Relaxed surfaces of CsSr4N8 (Fmmm)

Miller indices refer to the conventional cell with roughly a = 5.4 Å, b = 6.3 Å, c = 28.6 Å. A slab's termination, or an adsorbate's site, needn't be the most stable one. Unless it was free, the lattice is the bulk crystal's, which may come from another functional.

A (210) slab (10 Cs, 80 N and 40 Sr atoms), relaxed in r2SCAN+rVV10:
130
Lattice="13.6746 0 0 -6.8373 14.4562 0 0 0 28.0023" pbc="T T F"
Cs 5.556 0 7.619
N 6.51 3.306 8.23
N -0.327 11.15 8.23
N -0.246 5.92 8.278
N 6.591 8.537 8.278
Sr -0.839 3.399 8.585
Sr 5.923 5.923 8.562
Sr -0.914 8.533 8.562
Sr 5.998 11.058 8.585
N 5.39 3.261 8.712
N -1.42 5.916 8.714
N 5.417 8.54 8.714
N -1.447 11.196 8.712
Cs 9.725 0 8.876
N 10.611 3.209 9.479
N 3.753 5.922 9.51
N -3.084 8.534 9.51
N 3.774 11.247 9.479
Sr 3.185 3.375 9.818
Sr 10.02 5.877 9.761
Sr 3.183 8.58 9.761
Sr -3.652 11.082 9.818
N 9.481 3.162 9.956
N 2.622 5.919 10.026
N 9.459 8.538 10.026
N 2.644 11.295 9.956
Cs 0.25 0 10.642
N 0.834 3.209 10.607
N 7.67 5.851 10.579
N 0.833 8.605 10.579
N 7.671 11.247 10.607
Sr 7.119 3.233 10.896
Sr 0.287 5.918 10.948
Sr 7.125 8.538 10.948
Sr 0.282 11.223 10.896
N -0.312 3.173 11.142
N 6.525 5.862 11.141
N -0.312 8.595 11.141
N 6.525 11.283 11.142
N 4.825 3.165 11.922
N -2.024 5.864 11.926
N 4.813 8.592 11.926
N -2.012 11.291 11.922
Cs 4.235 0 11.999
Sr 11.084 3.226 12.174
Sr 4.258 5.905 12.206
Sr -2.58 8.551 12.206
Sr 4.247 11.23 12.174
N 3.663 3.178 12.402
N 10.479 5.85 12.401
N 3.642 8.606 12.401
N -3.175 11.278 12.402
N 8.755 3.158 13.132
N 1.927 5.891 13.139
N 8.764 8.565 13.139
N 1.918 11.298 13.132
Cs 8.192 0 13.305
Sr 1.337 3.267 13.376
Sr 8.17 5.863 13.37
Sr 1.332 8.593 13.37
Sr 8.174 11.19 13.376
N 7.604 3.164 13.628
N 0.763 5.879 13.635
N 7.6 8.578 13.635
N 0.767 11.292 13.628
N -0.972 3.163 14.397
N 5.87 5.879 14.39
N -0.967 8.577 14.39
N 5.866 11.293 14.397
Sr 5.296 3.267 14.648
Sr -1.542 11.189 14.648
Cs 12.111 0 14.716
Sr -1.537 5.863 14.655
Sr 5.301 8.593 14.655
N 11.552 3.158 14.893
N 4.707 5.892 14.886
N -2.131 8.565 14.886
N 4.714 11.298 14.893
N 2.97 3.177 15.622
N 9.829 5.85 15.625
N 2.991 8.606 15.625
N -3.868 11.279 15.622
Sr 2.375 5.905 15.819
Sr 9.213 8.551 15.819
Sr 9.223 3.226 15.851
Sr 2.386 11.23 15.851
Cs 2.395 0 16.02
N 1.808 3.165 16.102
N 8.657 5.864 16.1
N 1.82 8.592 16.1
N -5.03 11.291 16.102
N 6.945 3.174 16.882
N 0.108 5.861 16.884
N 6.945 8.595 16.884
N 0.107 11.283 16.882
Sr -0.487 3.233 17.128
Sr 6.346 5.919 17.078
Sr -0.492 8.538 17.078
Sr 6.351 11.223 17.128
Cs 6.382 0 17.382
N 5.799 3.209 17.417
N -1.037 5.851 17.446
N 5.801 8.605 17.446
N -1.038 11.247 17.417
N 4.011 5.918 18
N -2.826 8.538 18
N 10.826 3.163 18.069
N 3.989 11.294 18.069
Sr 3.448 3.374 18.206
Sr -3.39 11.082 18.206
Sr 10.288 5.877 18.265
Sr 3.45 8.579 18.265
N 9.696 3.21 18.545
N 2.88 5.922 18.516
N -3.957 8.535 18.516
N 2.859 11.246 18.545
Cs 10.582 0 19.147
N 1.243 3.26 19.312
N 8.053 5.917 19.311
N 1.216 8.54 19.311
N 8.08 11.196 19.312
Sr 7.472 3.399 19.44
Sr 0.634 11.057 19.44
Sr 0.71 5.922 19.464
Sr 7.547 8.534 19.464
N 6.879 5.92 19.748
N 0.042 8.536 19.748
N 0.123 3.305 19.794
N 6.96 11.151 19.794
Cs 1.073 0 20.405

A (113) slab (10 Cs, 80 N and 40 Sr atoms, net moment 0.1 μB), relaxed in r2SCAN+rVV10:
130
Lattice="8.273 0 0 -3.0287 15.7022 0 0 0 34.6531" pbc="T T F"
Sr 0.029 5.706 8.615
Sr 4.165 5.698 8.612
N -0.584 8.225 9.212
N 3.555 8.214 9.206
Cs -0.915 14.526 9.235
Cs 3.232 14.533 9.226
Sr 2.457 2.501 9.363
Sr 6.594 2.5 9.363
N 1.927 4.997 9.803
N 6.065 4.997 9.803
N 0.327 7.893 9.958
N 4.465 7.885 9.954
N 2.044 11.928 10.146
N -2.106 11.957 10.213
N 1.112 12.717 10.177
N 5.233 12.745 10.271
N 0.244 1.582 10.609
N 4.381 1.578 10.608
N 2.915 4.634 10.611
N 7.052 4.634 10.611
Sr -0.109 10.417 10.631
Sr 4.037 10.406 10.626
N 5.35 1.247 11.343
N 1.212 1.251 11.344
Sr 2.279 7.114 11.421
Sr 6.416 7.113 11.423
Sr 0.662 3.983 12.063
Sr 4.797 3.982 12.063
N 5.949 9.744 12.142
N 1.811 9.757 12.14
Sr 3.126 0.757 12.893
Sr 7.265 0.758 12.893
N 0.093 6.539 12.923
N 4.229 6.538 12.923
N -1.344 9.483 12.868
N 2.792 9.489 12.861
Cs 2.471 12.716 13.121
Cs -1.679 12.699 13.181
N 2.572 3.263 13.598
N 6.708 3.264 13.598
N 1.066 6.206 13.655
N 5.201 6.205 13.656
N 3.534 2.925 14.343
N 7.67 2.926 14.343
Sr 0.579 8.762 14.307
Sr 4.712 8.76 14.307
N -2.145 15.662 14.336
N 1.991 15.659 14.333
Sr 2.991 5.52 15.106
Sr 7.128 5.521 15.106
N -1.194 15.307 15.063
N 2.943 15.304 15.059
Sr 1.305 2.275 15.829
Sr 5.441 2.274 15.828
N 2.482 8.167 15.851
N 6.618 8.168 15.852
N 0.768 4.877 16.61
N 4.904 4.877 16.61
N -0.704 7.838 16.59
N 3.433 7.836 16.59
Sr 0.71 14.735 16.605
Sr 4.845 14.736 16.607
N 3.218 1.586 17.299
N 7.354 1.586 17.299
Cs -1.108 10.916 17.327
Cs 3.029 10.916 17.327
N 1.732 4.544 17.354
N 5.868 4.544 17.354
N 0.045 1.253 18.043
N 4.182 1.253 18.043
Sr 1.213 7.096 18.047
Sr 5.347 7.097 18.048
N -1.512 13.994 18.063
N 2.624 13.997 18.063
Sr -0.492 3.855 18.824
Sr 3.645 3.856 18.825
N -0.561 13.664 18.801
N 3.575 13.665 18.802
Sr 1.958 0.609 19.547
Sr 6.095 0.61 19.547
N -1.022 6.525 19.59
N 3.114 6.528 19.594
N 1.416 3.204 20.31
N 5.552 3.205 20.31
N -0.07 6.17 20.317
N 4.066 6.173 20.32
Sr 1.345 13.072 20.346
Sr 5.478 13.07 20.346
N 0.856 15.628 20.997
N 4.992 15.627 20.998
N 2.378 2.866 21.055
N 6.514 2.867 21.055
Cs -0.537 9.133 21.472
Cs 3.586 9.116 21.532
N -2.309 15.293 21.73
N 1.829 15.294 21.73
Sr 1.821 5.372 21.76
Sr 5.96 5.373 21.76
N -0.872 12.349 21.785
N 3.265 12.343 21.792
N 0.109 12.088 22.511
N 4.247 12.075 22.514
Sr 0.151 2.147 22.59
Sr 4.289 2.148 22.59
Sr -0.359 14.719 23.23
Sr 3.778 14.718 23.232
N -0.399 4.879 23.309
N 3.736 4.883 23.31
N 2.034 1.496 24.043
N 6.171 1.496 24.042
N 0.569 4.548 24.044
N 4.705 4.552 24.045
Sr -2.107 11.415 24.022
Sr 2.02 11.426 24.028
N 0.825 9.087 24.382
N -0.11 9.875 24.44
N 4.945 9.116 24.476
N 4.013 9.904 24.507
N -2.543 13.939 24.695
N 1.592 13.947 24.699
N 3.021 1.133 24.85
N 7.159 1.133 24.85
Sr 2.492 3.63 25.29
Sr 6.629 3.629 25.29
Cs -1.301 7.306 25.418
Cs 2.825 7.3 25.427
N -1.632 13.607 25.441
N 2.502 13.618 25.447
Sr 0.784 0.424 26.038
Sr 4.921 0.432 26.041
